Relaxed structures from a DFT study of interstitial Na at the quadruple Shockley stacking fault (4,4) on (0001) in SiC (P63mc); 4H polytype

They can include metastable forms, forms that only their symmetry keeps from distorting, and reference structures, such as a clean host or a free molecule. Many lattices were held, and may come from another functional. Learned potentials proposed many of the starting structures, and made any amorphous part.

A periodic cell with the fault and a point defect at one site (144 C, 1 Na and 144 Si atoms, charge +1), relaxed in r2SCAN:
289
Lattice="9.2277 -5.3276 0 0 10.6552 0 0 0 30.1986" pbc="T T T"
C 0 0 1.79
C 4.615 -2.664 1.892
C 7.666 -2.635 1.872
C 3.112 0.006 1.872
C 6.152 0 1.889
C 7.676 2.63 1.872
C 1.561 2.693 1.872
C 4.612 2.663 1.892
C 0 5.33 1.892
C 3.076 5.328 1.889
C 6.116 5.333 1.872
C 1.551 7.958 1.872
Si 1.637 -0.945 2.431
Si 0 1.891 2.431
Si 7.591 4.383 2.431
Si 6.148 -3.549 2.517
Si 4.633 -0.893 2.521
Si 7.684 -0.869 2.521
Si 3.08 1.778 2.517
Si 6.138 1.762 2.521
Si 4.595 4.435 2.521
Si 1.543 4.459 2.521
Si 0 7.099 2.517
Si 3.09 7.089 2.521
Na 0 0 3.777
C 6.12 -3.533 4.413
C 1.618 -0.934 4.446
C 4.624 -0.886 4.412
C 7.683 -0.879 4.412
C 3.108 1.795 4.412
C 6.148 1.766 4.412
C 0 1.87 4.446
C 1.545 4.448 4.412
C 4.603 4.442 4.412
C 7.609 4.393 4.446
C 0 7.067 4.413
C 3.08 7.093 4.412
Si 7.593 -4.384 5.134
Si 3.122 -1.803 5.069
Si 6.151 -1.761 5.056
Si 1.635 0.944 5.134
Si 4.627 0.882 5.056
Si 7.678 0.88 5.055
Si 6.105 3.525 5.069
Si 0 3.606 5.069
Si 3.077 3.567 5.056
Si 1.55 6.208 5.056
Si 4.601 6.21 5.056
Si 0 8.768 5.134
C 6.153 -1.774 6.947
C 4.614 0.887 6.947
C 7.688 0.889 6.947
C 3.075 3.553 6.947
C 1.54 6.217 6.947
C 4.614 6.214 6.947
C 7.678 -4.433 6.983
C 3.087 -1.782 6.955
C 1.55 0.895 6.983
C 6.141 3.546 6.955
C 0 3.565 6.955
C 0 8.866 6.983
Si 6.137 -3.542 7.599
Si 1.55 -0.895 7.59
Si 4.618 -0.887 7.585
Si 7.688 -0.884 7.585
Si 0 1.79 7.59
Si 3.091 1.785 7.599
Si 6.15 1.773 7.585
Si 1.54 4.443 7.585
Si 4.61 4.441 7.585
Si 7.678 4.433 7.59
Si 0 7.087 7.599
Si 3.078 7.1 7.585
C 6.147 -3.548 9.471
C 1.541 -0.889 9.464
C 4.615 -0.886 9.464
C 7.688 -0.887 9.463
C 0 1.779 9.464
C 3.082 1.78 9.471
C 6.153 1.775 9.464
C 1.54 4.441 9.464
C 4.613 4.441 9.463
C 7.688 4.439 9.465
C 0 7.098 9.471
C 3.076 7.102 9.464
Si 4.61 -2.661 10.099
Si 7.688 -2.661 10.097
Si 0 0.001 10.093
Si 3.079 0.001 10.097
Si 6.152 0.001 10.097
Si 1.54 2.666 10.097
Si 4.618 2.667 10.099
Si 7.689 2.662 10.097
Si 0 5.324 10.099
Si 3.076 5.328 10.097
Si 6.15 5.329 10.097
Si 1.539 7.99 10.097
C 4.613 -2.662 11.976
C 7.69 -2.663 11.975
C 0 0.001 11.972
C 3.077 0.001 11.975
C 6.152 0.001 11.975
C 1.539 2.665 11.975
C 4.616 2.665 11.977
C 7.69 2.664 11.975
C 0 5.327 11.976
C 3.076 5.328 11.975
C 6.152 5.328 11.975
C 1.538 7.992 11.975
Si 7.69 -4.439 12.602
Si 3.076 -1.775 12.605
Si 6.152 -1.775 12.604
Si 1.538 0.889 12.602
Si 4.615 0.889 12.604
Si 7.69 0.888 12.604
Si 0 3.552 12.605
Si 3.077 3.553 12.604
Si 6.153 3.553 12.605
Si 1.538 6.216 12.604
Si 4.614 6.216 12.604
Si 0 8.88 12.603
C 7.69 -4.439 14.482
C 3.076 -1.775 14.484
C 6.152 -1.775 14.484
C 1.538 0.889 14.482
C 4.615 0.889 14.484
C 7.69 0.889 14.484
C 0.001 3.552 14.484
C 3.077 3.553 14.484
C 6.153 3.553 14.484
C 1.538 6.216 14.484
C 4.614 6.216 14.484
C 0.001 8.88 14.483
Si 6.153 -3.551 15.115
Si 1.538 -0.887 15.115
Si 4.614 -0.887 15.115
Si 7.69 -0.887 15.115
Si 0.001 1.776 15.115
Si 3.076 1.776 15.115
Si 6.152 1.777 15.116
Si 1.538 4.44 15.115
Si 4.615 4.44 15.115
Si 7.691 4.441 15.115
Si 0.001 7.104 15.115
Si 3.076 7.104 15.115
C 6.152 -3.551 17.003
C 1.538 -0.887 17.002
C 4.614 -0.887 17.003
C 7.69 -0.887 17.003
C 0.001 1.777 17.002
C 3.077 1.777 17.003
C 6.152 1.777 17.003
C 1.539 4.44 17.003
C 4.614 4.44 17.003
C 7.69 4.44 17.002
C 0.001 7.104 17.003
C 3.076 7.104 17.003
Si 7.69 -4.439 17.626
Si 3.076 -1.775 17.626
Si 6.152 -1.775 17.626
Si 1.539 0.889 17.626
Si 4.614 0.889 17.626
Si 7.69 0.889 17.626
Si 0.001 3.552 17.626
Si 3.077 3.552 17.626
Si 6.153 3.553 17.626
Si 1.538 6.216 17.626
Si 4.614 6.216 17.626
Si 0.001 8.88 17.626
C 7.69 -4.439 19.51
C 3.076 -1.775 19.51
C 6.152 -1.776 19.51
C 1.538 0.888 19.51
C 4.614 0.888 19.51
C 7.69 0.888 19.51
C 0 3.552 19.51
C 3.076 3.552 19.51
C 6.152 3.552 19.51
C 1.538 6.216 19.51
C 4.614 6.216 19.51
C 0.001 8.88 19.51
Si 4.614 -2.663 20.133
Si 7.69 -2.663 20.133
Si 0 0 20.134
Si 3.076 0 20.134
Si 6.152 0 20.133
Si 1.538 2.664 20.133
Si 4.614 2.664 20.133
Si 7.69 2.664 20.133
Si 0 5.328 20.133
Si 3.076 5.328 20.133
Si 6.152 5.328 20.133
Si 1.538 7.992 20.134
C 4.614 -2.664 22.02
C 7.69 -2.664 22.02
C 0 0 22.02
C 3.076 0 22.02
C 6.152 0 22.02
C 1.538 2.664 22.02
C 4.614 2.664 22.02
C 7.69 2.664 22.02
C 0 5.328 22.02
C 3.076 5.328 22.02
C 6.152 5.327 22.02
C 1.538 7.991 22.02
Si 6.152 -3.552 22.641
Si 1.538 -0.888 22.641
Si 4.614 -0.888 22.641
Si 7.69 -0.888 22.641
Si 0 1.776 22.641
Si 3.076 1.776 22.641
Si 6.152 1.776 22.641
Si 1.538 4.44 22.64
Si 4.614 4.44 22.64
Si 7.69 4.439 22.641
Si 0 7.103 22.641
Si 3.076 7.103 22.641
C 6.151 -3.552 24.529
C 1.538 -0.889 24.53
C 4.615 -0.888 24.529
C 7.689 -0.888 24.529
C 0 1.776 24.529
C 3.076 1.776 24.529
C 6.151 1.775 24.529
C 1.538 4.44 24.529
C 4.613 4.439 24.529
C 7.689 4.439 24.53
C 0 7.103 24.529
C 3.076 7.103 24.529
Si 7.689 -4.44 25.152
Si 3.078 -1.777 25.152
Si 6.152 -1.776 25.153
Si 1.538 0.888 25.153
Si 4.613 0.887 25.153
Si 7.689 0.888 25.153
Si 0 3.553 25.152
Si 3.075 3.552 25.153
Si 6.15 3.55 25.152
Si 1.538 6.216 25.153
Si 4.614 6.214 25.153
Si 0 8.879 25.152
C 7.689 -4.44 27.049
C 3.08 -1.779 27.046
C 6.153 -1.776 27.049
C 1.538 0.888 27.049
C 4.613 0.886 27.049
C 7.688 0.889 27.049
C 6.148 3.549 27.046
C 0 3.556 27.046
C 3.074 3.552 27.049
C 1.539 6.217 27.049
C 4.614 6.213 27.049
C 0 8.879 27.049
Si 6.151 -3.552 27.663
Si 1.543 -0.891 27.657
Si 4.616 -0.89 27.664
Si 7.69 -0.885 27.664
Si 0 1.782 27.657
Si 3.076 1.776 27.663
Si 6.148 1.774 27.664
Si 1.537 4.443 27.664
Si 4.611 4.437 27.664
Si 7.684 4.437 27.657
Si 0 7.102 27.663
Si 3.078 7.102 27.664
C 1.547 -0.893 29.548
C 0 1.786 29.548
C 7.68 4.435 29.548
C 6.149 -3.55 29.556
C 4.618 -0.891 29.557
C 7.689 -0.883 29.557
C 3.078 1.777 29.556
C 6.147 1.773 29.557
C 1.538 4.445 29.557
C 4.609 4.437 29.557
C 0 7.1 29.556
C 3.08 7.101 29.557
Si 0 0 30.13
Si 4.613 -2.664 30.188
Si 7.682 -2.655 30.169
Si 3.087 0.003 30.169
Si 6.152 0 30.187
Si 1.545 2.672 30.169
Si 4.614 2.664 30.188
Si 7.686 2.653 30.169
Si 0 5.327 30.188
Si 3.076 5.328 30.187
Si 6.14 5.33 30.169
Si 1.541 7.981 30.169

A periodic cell with the fault and a point defect at one site (144 C, 1 Na and 144 Si atoms, charge +1), relaxed in r2SCAN:
289
Lattice="9.2277 -5.3276 0 0 10.6552 0 0 0 30.1986" pbc="T T T"
Si 7.645 -2.636 0.034
Si 6.166 0.008 0.02
Si 9.216 0.01 0.02
Si 4.662 2.692 0.034
Si 7.69 2.651 0.02
Si 3.089 5.337 0.02
Si 6.14 5.335 0.02
Si 1.539 7.94 0.034
Si 4.616 7.978 0.02
Si 3.174 -0.054 0.099
Si 1.539 2.777 0.099
Si 9.132 5.274 0.098
C 4.613 -2.663 1.911
C 7.679 -2.656 1.92
C 3.088 -0.005 1.948
C 6.153 0.003 1.912
C 1.539 2.679 1.948
C 4.626 2.672 1.92
C 7.692 2.664 1.912
C -0.001 5.328 1.911
C 3.078 5.328 1.912
C 6.152 5.331 1.912
C 9.217 5.322 1.947
C 1.539 7.98 1.919
Si 6.148 -3.551 2.55
Si 7.689 -0.883 2.55
Si 9.226 1.774 2.55
Si 3.079 7.102 2.55
Si 9.216 -3.543 2.554
Si 4.63 -0.895 2.564
Si 3.089 1.784 2.555
Si 6.156 1.777 2.55
Si 4.616 4.445 2.55
Si 7.676 4.433 2.563
Si 1.539 4.458 2.564
Si 1.539 9.755 2.554
C 6.151 -3.551 4.427
C 9.226 -3.549 4.428
C 1.539 -0.889 4.428
C 4.62 -0.89 4.434
C 7.691 -0.885 4.427
C 3.079 1.779 4.428
C 6.154 1.776 4.428
C 1.539 4.447 4.434
C 4.614 4.443 4.428
C 7.685 4.438 4.434
C -0.001 7.104 4.427
C 3.078 7.104 4.427
Si 7.688 -4.439 5.066
Si 3.078 -1.776 5.065
Si 6.156 -1.777 5.068
Si 1.538 0.889 5.061
Si 4.617 0.889 5.066
Si 7.691 0.889 5.066
Si 0 3.556 5.065
Si 3.077 3.556 5.066
Si 6.149 3.551 5.068
Si 9.227 3.551 5.066
Si 1.539 6.221 5.068
Si 4.615 6.217 5.066
C 7.69 -4.439 6.949
C 3.077 -1.775 6.949
C 1.539 0.889 6.946
C 4.615 0.889 6.949
C 0.001 3.553 6.949
C 3.077 3.553 6.949
C 0 8.88 6.949
C 6.154 -1.776 6.951
C 7.691 0.889 6.95
C 6.151 3.552 6.951
C 1.539 6.219 6.951
C 4.615 6.217 6.95
Si 6.153 -3.551 7.578
Si 1.539 -0.887 7.576
Si 4.615 -0.887 7.577
Si 7.691 -0.887 7.578
Si 0.001 1.777 7.576
Si 3.077 1.777 7.576
Si 6.152 1.776 7.578
Si 1.539 4.442 7.577
Si 4.614 4.441 7.578
Si 7.69 4.44 7.577
Si 0 7.105 7.578
Si 3.077 7.105 7.578
C 6.153 -3.551 9.457
C 1.539 -0.887 9.455
C 4.615 -0.887 9.456
C 7.691 -0.887 9.457
C 0.001 1.776 9.456
C 3.076 1.776 9.455
C 6.152 1.776 9.457
C 1.539 4.44 9.456
C 4.614 4.44 9.457
C 7.69 4.44 9.456
C 0.001 7.104 9.457
C 3.077 7.104 9.457
Si 4.615 -2.663 10.084
Si 7.691 -2.663 10.084
Si 0.001 0 10.083
Si 3.077 0 10.083
Si 6.152 0 10.084
Si 1.539 2.664 10.083
Si 4.614 2.664 10.084
Si 7.69 2.664 10.084
Si 0.001 5.328 10.084
Si 3.076 5.328 10.084
Si 6.152 5.328 10.084
Si 1.539 7.992 10.084
C 4.615 -2.664 11.966
C 7.691 -2.664 11.966
C 0.001 0 11.966
C 3.077 0 11.966
C 6.153 0 11.966
C 1.539 2.664 11.966
C 4.615 2.664 11.966
C 7.69 2.664 11.966
C 0.001 5.328 11.966
C 3.077 5.328 11.966
C 6.153 5.328 11.966
C 1.539 7.992 11.966
Si 7.691 -4.439 12.591
Si 3.077 -1.776 12.591
Si 6.153 -1.776 12.591
Si 1.539 0.888 12.59
Si 4.614 0.888 12.591
Si 7.69 0.888 12.591
Si 0.001 3.552 12.591
Si 3.077 3.552 12.591
Si 6.153 3.552 12.591
Si 1.539 6.216 12.591
Si 4.614 6.216 12.591
Si 0.001 8.88 12.591
C 7.69 -4.44 14.474
C 3.076 -1.776 14.474
C 6.152 -1.776 14.474
C 1.539 0.888 14.474
C 4.614 0.888 14.474
C 7.69 0.888 14.474
C 0 3.552 14.474
C 3.077 3.552 14.474
C 6.153 3.552 14.474
C 1.539 6.215 14.474
C 4.615 6.215 14.474
C 0.001 8.879 14.474
Si 6.152 -3.552 15.102
Si 1.539 -0.888 15.102
Si 4.614 -0.888 15.102
Si 7.69 -0.888 15.102
Si 0.001 1.776 15.102
Si 3.076 1.776 15.102
Si 6.152 1.776 15.102
Si 1.539 4.439 15.102
Si 4.614 4.44 15.102
Si 7.691 4.44 15.102
Si 0.001 7.103 15.102
Si 3.076 7.103 15.102
C 6.152 -3.552 16.993
C 1.538 -0.888 16.993
C 4.614 -0.888 16.993
C 7.69 -0.888 16.994
C 0 1.776 16.993
C 3.076 1.776 16.993
C 6.152 1.776 16.993
C 1.538 4.439 16.993
C 4.614 4.439 16.993
C 7.69 4.44 16.993
C 0 7.103 16.993
C 3.076 7.103 16.993
Si 7.69 -4.44 17.612
Si 3.076 -1.776 17.612
Si 6.152 -1.776 17.612
Si 1.538 0.888 17.612
Si 4.614 0.888 17.612
Si 7.69 0.888 17.612
Si 0 3.551 17.612
Si 3.077 3.551 17.612
Si 6.153 3.552 17.612
Si 1.538 6.215 17.612
Si 4.614 6.215 17.612
Si 0.001 8.879 17.612
C 7.69 -4.439 19.5
C 3.075 -1.776 19.5
C 6.151 -1.775 19.5
C 1.538 0.888 19.501
C 4.614 0.888 19.5
C 7.69 0.888 19.501
C -0.001 3.551 19.501
C 3.076 3.551 19.5
C 6.153 3.552 19.5
C 1.538 6.214 19.5
C 4.614 6.216 19.501
C 0 8.879 19.5
Si 4.613 -2.664 20.12
Si 7.688 -2.663 20.119
Si 0 0 20.12
Si 3.076 0 20.119
Si 6.151 0.001 20.12
Si 1.538 2.664 20.119
Si 4.615 2.665 20.119
Si 7.69 2.664 20.12
Si 0 5.327 20.12
Si 3.076 5.327 20.12
Si 6.152 5.328 20.12
Si 1.538 7.989 20.119
C 4.612 -2.664 22.011
C 7.686 -2.662 22.009
C -0.001 0 22.011
C 3.076 0 22.011
C 6.151 0.002 22.011
C 9.227 -0.002 22.011
C 1.537 2.664 22.011
C 4.617 2.666 22.009
C 7.691 2.664 22.011
C 3.077 5.326 22.011
C 6.152 5.329 22.011
C 1.538 7.987 22.009
Si 6.149 -3.55 22.629
Si 9.222 -3.549 22.622
Si 4.614 -0.888 22.627
Si 7.687 -0.886 22.629
Si 3.081 1.779 22.622
Si 6.154 1.778 22.628
Si 1.538 4.441 22.627
Si 4.617 4.441 22.628
Si 7.688 4.439 22.627
Si 0 7.1 22.629
Si 3.075 7.101 22.629
Si 1.538 9.762 22.622
C 6.147 -3.549 24.522
C 9.218 -3.546 24.513
C 4.616 -0.889 24.521
C 7.685 -0.885 24.522
C 3.085 1.782 24.513
C 6.156 1.779 24.521
C 1.538 4.443 24.521
C 4.618 4.443 24.521
C 7.687 4.438 24.521
C 0 7.099 24.522
C 3.076 7.099 24.522
C 1.538 9.758 24.513
Si 9.224 -1.765 25.133
Si 1.538 0.889 25.095
Si 4.625 0.886 25.133
Si 9.22 3.544 25.133
Si 3.079 3.563 25.133
Si 7.678 6.213 25.133
Si 3.083 8.872 25.133
Si 6.152 -1.776 25.152
Si 7.69 0.888 25.151
Si 6.151 3.552 25.152
Si 1.538 6.217 25.152
Si 4.614 6.216 25.151
C 9.215 -1.741 27.034
C 1.538 0.889 26.953
C 4.65 0.883 27.034
C 9.205 3.525 27.034
C 3.089 3.587 27.034
C 7.654 6.211 27.034
C 3.099 8.852 27.034
C 6.15 -1.774 27.055
C 7.69 0.889 27.052
C 6.153 3.553 27.055
C 1.538 6.215 27.055
C 4.614 6.216 27.052
Si 9.129 -3.494 27.595
Si 3.176 1.835 27.594
Si 1.538 9.655 27.595
Si 4.618 -0.889 27.68
Si 7.676 -0.873 27.684
Si 6.171 1.781 27.684
Si 9.223 1.758 27.684
Si 1.538 4.445 27.68
Si 7.686 4.438 27.68
Si 4.628 4.455 27.684
Si 3.082 7.086 27.684
Si 6.133 7.109 27.684
Na 1.542 0.891 28.94
C 9.148 -3.504 29.609
C 4.646 -0.905 29.575
C 7.687 -0.877 29.575
C 3.159 1.825 29.609
C 6.164 1.775 29.575
C 9.222 1.769 29.574
C 7.659 4.423 29.575
C 1.539 4.478 29.575
C 4.618 4.452 29.575
C 3.083 7.097 29.574
C 6.142 7.103 29.574
C 1.539 9.676 29.609

A periodic cell with the fault and a point defect at one site (144 C, 1 Na and 144 Si atoms, charge +1), relaxed in r2SCAN:
289
Lattice="9.2277 -5.3276 0 0 10.6552 0 0 0 30.1986" pbc="T T T"
Si 7.675 -2.67 0.025
Si 3.086 -0.015 0.024
Si 6.157 -0.006 0.017
Si 9.223 0.01 0.025
Si 4.629 2.657 0.025
Si 7.69 2.66 0.018
Si 3.082 5.337 0.025
Si 6.147 5.321 0.017
Si 9.219 5.312 0.024
Si 1.539 7.993 0.017
Si 4.614 7.988 0.018
Si 1.538 2.66 0.244
C 7.689 -2.668 1.916
C 3.077 -0.006 1.915
C 6.153 -0.004 1.907
C 4.617 2.66 1.916
C 7.691 2.66 1.906
C 0 5.325 1.916
C 3.079 5.325 1.916
C 6.153 5.324 1.907
C 1.539 7.987 1.907
C 4.615 7.988 1.906
C 0.001 10.65 1.915
C 1.539 2.66 2.032
Si 4.618 -0.894 2.543
Si 7.688 -0.891 2.545
Si 6.157 1.77 2.543
Si 4.618 4.437 2.546
Si 7.688 4.434 2.543
Si 0.001 7.104 2.543
Si 3.078 7.103 2.543
Si 6.149 7.098 2.543
Si 1.539 9.76 2.545
Si 9.202 -3.571 2.579
Si 3.103 1.757 2.579
Si 1.539 4.466 2.579
C 9.222 -3.56 4.444
C 4.617 -0.893 4.423
C 7.691 -0.892 4.424
C 3.084 1.767 4.444
C 6.155 1.77 4.423
C 1.539 4.444 4.444
C 4.615 4.435 4.424
C 7.689 4.435 4.423
C 0.002 7.101 4.423
C 3.077 7.101 4.423
C 6.151 7.098 4.423
C 1.539 9.763 4.424
Si 6.153 -1.781 5.061
Si 9.226 -1.778 5.069
Si 1.539 0.88 5.068
Si 4.623 0.88 5.069
Si 7.693 0.884 5.061
Si 3.08 3.549 5.068
Si 6.153 3.546 5.061
Si 1.539 6.22 5.069
Si 4.614 6.212 5.061
Si 7.684 6.207 5.069
Si 0 8.876 5.06
Si 3.079 8.876 5.061
C 6.154 -1.781 6.947
C 7.692 0.884 6.947
C 6.153 3.547 6.947
C 4.614 6.211 6.947
C 0.001 8.876 6.946
C 3.078 8.876 6.947
C 1.539 0.883 6.951
C 4.618 0.882 6.951
C 0.001 3.548 6.951
C 3.078 3.548 6.951
C 1.539 6.215 6.952
C 7.688 6.21 6.952
Si 4.616 -0.893 7.576
Si 7.691 -0.892 7.576
Si 0 1.771 7.577
Si 3.078 1.771 7.577
Si 6.155 1.772 7.577
Si 1.539 4.437 7.577
Si 4.616 4.436 7.576
Si 7.69 4.434 7.576
Si 0.001 7.101 7.576
Si 3.078 7.101 7.577
Si 6.151 7.099 7.576
Si 1.539 9.762 7.576
C 4.615 -0.892 9.457
C 7.69 -0.891 9.457
C 0.001 1.773 9.457
C 3.077 1.773 9.457
C 6.154 1.773 9.457
C 1.539 4.437 9.457
C 4.615 4.437 9.456
C 7.691 4.436 9.457
C 0.001 7.101 9.457
C 3.077 7.101 9.457
C 6.152 7.101 9.457
C 1.539 9.764 9.457
Si 7.691 -2.667 10.084
Si 3.077 -0.003 10.084
Si 6.153 -0.003 10.084
Si 1.539 2.661 10.083
Si 4.615 2.661 10.084
Si 7.691 2.661 10.085
Si 0.001 5.325 10.084
Si 3.077 5.325 10.084
Si 6.153 5.325 10.084
Si 1.539 7.988 10.084
Si 4.615 7.989 10.085
Si 0.001 10.652 10.084
C 7.691 -2.666 11.967
C 3.077 -0.002 11.967
C 6.153 -0.002 11.967
C 1.539 2.662 11.966
C 4.615 2.662 11.967
C 7.69 2.662 11.968
C 0.001 5.326 11.967
C 3.077 5.326 11.967
C 6.153 5.326 11.967
C 1.539 7.99 11.967
C 4.615 7.99 11.968
C 0.001 10.654 11.967
Si 3.077 -1.777 12.592
Si 6.153 -1.778 12.592
Si 1.539 0.886 12.591
Si 4.615 0.886 12.591
Si 7.691 0.886 12.591
Si 0.001 3.55 12.591
Si 3.077 3.55 12.591
Si 6.152 3.55 12.592
Si 1.539 6.214 12.591
Si 4.615 6.214 12.592
Si 7.69 6.214 12.592
Si 0.001 8.878 12.592
C 7.69 -4.44 14.476
C 3.076 -1.776 14.476
C 6.152 -1.777 14.476
C 1.538 0.887 14.476
C 4.614 0.887 14.476
C 7.69 0.887 14.476
C 0 3.551 14.476
C 3.076 3.551 14.476
C 6.152 3.551 14.476
C 1.538 6.215 14.476
C 4.614 6.215 14.476
C 0 8.879 14.476
Si 6.152 -3.553 15.103
Si 1.538 -0.888 15.103
Si 4.614 -0.889 15.103
Si 7.69 -0.889 15.103
Si 0 1.775 15.104
Si 3.076 1.775 15.104
Si 6.152 1.775 15.103
Si 1.538 4.439 15.104
Si 4.613 4.439 15.103
Si 7.69 4.439 15.104
Si 0 7.103 15.103
Si 3.076 7.103 15.103
C 1.537 -0.888 16.995
C 4.614 -0.889 16.995
C 7.69 -0.889 16.995
C 0 1.775 16.996
C 3.075 1.775 16.996
C 6.151 1.775 16.995
C 1.538 4.439 16.996
C 4.613 4.439 16.995
C 7.689 4.439 16.995
C 0 7.103 16.995
C 3.075 7.103 16.995
C 6.151 7.103 16.995
Si 7.689 -4.44 17.614
Si 3.075 -1.776 17.613
Si 6.152 -1.777 17.614
Si 1.538 0.888 17.615
Si 4.613 0.887 17.614
Si 7.69 0.887 17.613
Si 0 3.551 17.615
Si 3.075 3.551 17.615
Si 6.151 3.551 17.614
Si 1.537 6.215 17.614
Si 4.613 6.215 17.613
Si 0 8.879 17.613
C 6.152 -1.777 19.502
C 1.537 0.887 19.506
C 4.613 0.887 19.503
C 7.689 0.886 19.502
C 0 3.55 19.505
C 3.075 3.55 19.505
C 6.15 3.55 19.502
C 1.537 6.214 19.503
C 4.613 6.214 19.502
C 7.689 6.215 19.503
C 0 8.879 19.502
C 3.075 8.879 19.502
Si 7.689 -2.665 20.123
Si 3.075 -0.001 20.123
Si 6.151 -0.001 20.121
Si 1.537 2.663 20.127
Si 4.613 2.662 20.123
Si 7.689 2.663 20.118
Si -0.001 5.326 20.123
Si 3.075 5.326 20.123
Si 6.151 5.326 20.121
Si 1.537 7.99 20.121
Si 4.613 7.99 20.118
Si -0.001 10.654 20.123
C 7.688 -2.665 22.016
C 3.075 -0.002 22.016
C 6.151 -0.001 22.011
C 9.227 -0.001 22.016
C 1.537 2.663 22.024
C 4.614 2.662 22.016
C 7.689 2.663 22.007
C 3.076 5.327 22.016
C 6.151 5.326 22.011
C 9.227 5.326 22.016
C 1.537 7.989 22.011
C 4.613 7.99 22.007
Si 9.225 -3.555 22.636
Si 4.614 -0.893 22.626
Si 7.687 -0.888 22.631
Si 3.077 1.773 22.636
Si 6.155 1.775 22.626
Si 9.224 1.777 22.626
Si 1.537 4.441 22.636
Si 4.615 4.44 22.631
Si 7.688 4.435 22.626
Si 3.077 7.105 22.626
Si 6.147 7.102 22.626
Si 1.537 9.763 22.631
C 9.22 -3.558 24.536
C 4.618 -0.898 24.518
C 7.685 -0.888 24.522
C 3.082 1.769 24.535
C 6.161 1.774 24.518
C 9.222 1.781 24.518
C 1.537 4.445 24.536
C 4.618 4.44 24.522
C 7.685 4.43 24.518
C 3.08 7.109 24.518
C 6.142 7.101 24.518
C 1.537 9.759 24.521
Si 9.217 -1.773 25.145
Si 1.537 0.873 25.145
Si 4.637 0.872 25.119
Si 3.085 3.555 25.145
Si 1.537 6.24 25.119
Si 7.665 6.2 25.12
Si 3.078 -1.774 25.151
Si 6.154 -1.783 25.151
Si 7.695 0.885 25.151
Si 6.149 3.545 25.151
Si 9.224 3.554 25.151
Si 4.608 6.213 25.152
C 9.208 -1.767 27.038
C 4.713 0.828 27.016
C 1.538 0.862 27.037
C 3.096 3.56 27.038
C 7.591 6.156 27.017
C 1.538 6.325 27.016
C 3.087 -1.763 27.053
C 6.161 -1.797 27.053
C 7.709 0.886 27.054
C 6.143 3.531 27.053
C 9.217 3.565 27.053
C 4.594 6.214 27.054
Si 9.05 -3.657 27.604
Si 3.253 1.671 27.604
Si 1.538 4.64 27.604
Si 4.637 -0.923 27.688
Si 7.685 -0.888 27.688
Si 6.191 1.769 27.689
Si 9.212 1.808 27.688
Si 4.619 4.44 27.688
Si 7.667 4.405 27.689
Si 3.092 7.136 27.689
Si 6.113 7.097 27.689
Si 1.538 9.758 27.687
Na 1.538 2.659 28.336
C 9.2 -3.572 29.598
C 1.538 -0.888 29.577
C 4.622 -0.896 29.573
C 7.693 -0.893 29.578
C 3.104 1.756 29.597
C 6.16 1.768 29.573
C 4.611 4.434 29.578
C 7.683 4.432 29.573
C 1.539 4.468 29.597
C 0.001 7.108 29.573
C 3.077 7.108 29.573
C 6.144 7.096 29.573
